Relaxed structures: Y2Al3

In Y2Al3, a fraction x of the Al atoms was replaced by Zn. Every composition used one cell of 10 atoms with 6 of these sites, and the atoms and the lattice relaxed.

Y2Al3 (Cmcm), relaxed in r2SCAN:
{"group": "Cmcm", "cell": {"a": 3.637, "b": 27.435, "c": 4.494}, "sites": [["Al", "4c", 0, 0.3295, 0.25], ["Al", "4c", 0, 0.3814, 0.75], ["Al", "4c", 0, 0.4762, 0.75], ["Y", "4c", 0, 0.0716, 0.75], ["Y", "4c", 0, 0.2104, 0.25]]}

Y2Al3 (Cmcm), relaxed in PBEsol:
{"group": "Cmcm", "cell": {"a": 3.539, "b": 27.369, "c": 4.487}, "sites": [["Al", "4c", 0, 0.3295, 0.25], ["Al", "4c", 0, 0.3812, 0.75], ["Al", "4c", 0, 0.4762, 0.75], ["Y", "4c", 0, 0.0716, 0.75], ["Y", "4c", 0, 0.2113, 0.25]]}

Y4Al5Zn (Amm2), relaxed in PBEsol:
{"group": "Amm2", "cell": {"a": 4.473, "b": 3.55, "c": 27.163}, "sites": [["Al", "2a", 0, 0, 0.4743], ["Al", "2a", 0, 0, 0.671], ["Al", "2b", 0.5, 0, 0.3307], ["Al", "2b", 0.5, 0, 0.5231], ["Al", "2b", 0.5, 0, 0.6188], ["Y", "2a", 0, 0, 0.0712], ["Y", "2a", 0, 0, 0.7902], ["Y", "2b", 0.5, 0, 0.212], ["Y", "2b", 0.5, 0, 0.9278], ["Zn", "2a", 0, 0, 0.3808]]}

Y4Al3Zn3 (Amm2), relaxed in PBEsol:
{"group": "Amm2", "cell": {"a": 4.407, "b": 3.57, "c": 26.94}, "sites": [["Al", "2a", 0, 0, 0.3805], ["Al", "2a", 0, 0, 0.4777], ["Al", "2b", 0.5, 0, 0.6185], ["Y", "2a", 0, 0, 0.0726], ["Y", "2a", 0, 0, 0.7892], ["Y", "2b", 0.5, 0, 0.2099], ["Y", "2b", 0.5, 0, 0.9279], ["Zn", "2a", 0, 0, 0.6711], ["Zn", "2b", 0.5, 0, 0.3286], ["Zn", "2b", 0.5, 0, 0.524]]}

Y4AlZn5 (Amm2), relaxed in PBEsol:
{"group": "Amm2", "cell": {"a": 4.402, "b": 3.547, "c": 26.619}, "sites": [["Al", "2b", 0.5, 0, 0.5229], ["Y", "2a", 0, 0, 0.0742], ["Y", "2a", 0, 0, 0.7917], ["Y", "2b", 0.5, 0, 0.2088], ["Y", "2b", 0.5, 0, 0.9256], ["Zn", "2a", 0, 0, 0.3817], ["Zn", "2a", 0, 0, 0.4759], ["Zn", "2a", 0, 0, 0.6707], ["Zn", "2b", 0.5, 0, 0.3294], ["Zn", "2b", 0.5, 0, 0.619]]}

Y2Zn3 (Cmcm), relaxed in PBEsol:
{"group": "Cmcm", "cell": {"a": 3.555, "b": 26.466, "c": 4.383}, "sites": [["Y", "4c", 0, 0.0723, 0.25], ["Y", "4c", 0, 0.2081, 0.75], ["Zn", "4c", 0, 0.3302, 0.75], ["Zn", "4c", 0, 0.3822, 0.25], ["Zn", "4c", 0, 0.4768, 0.25]]}
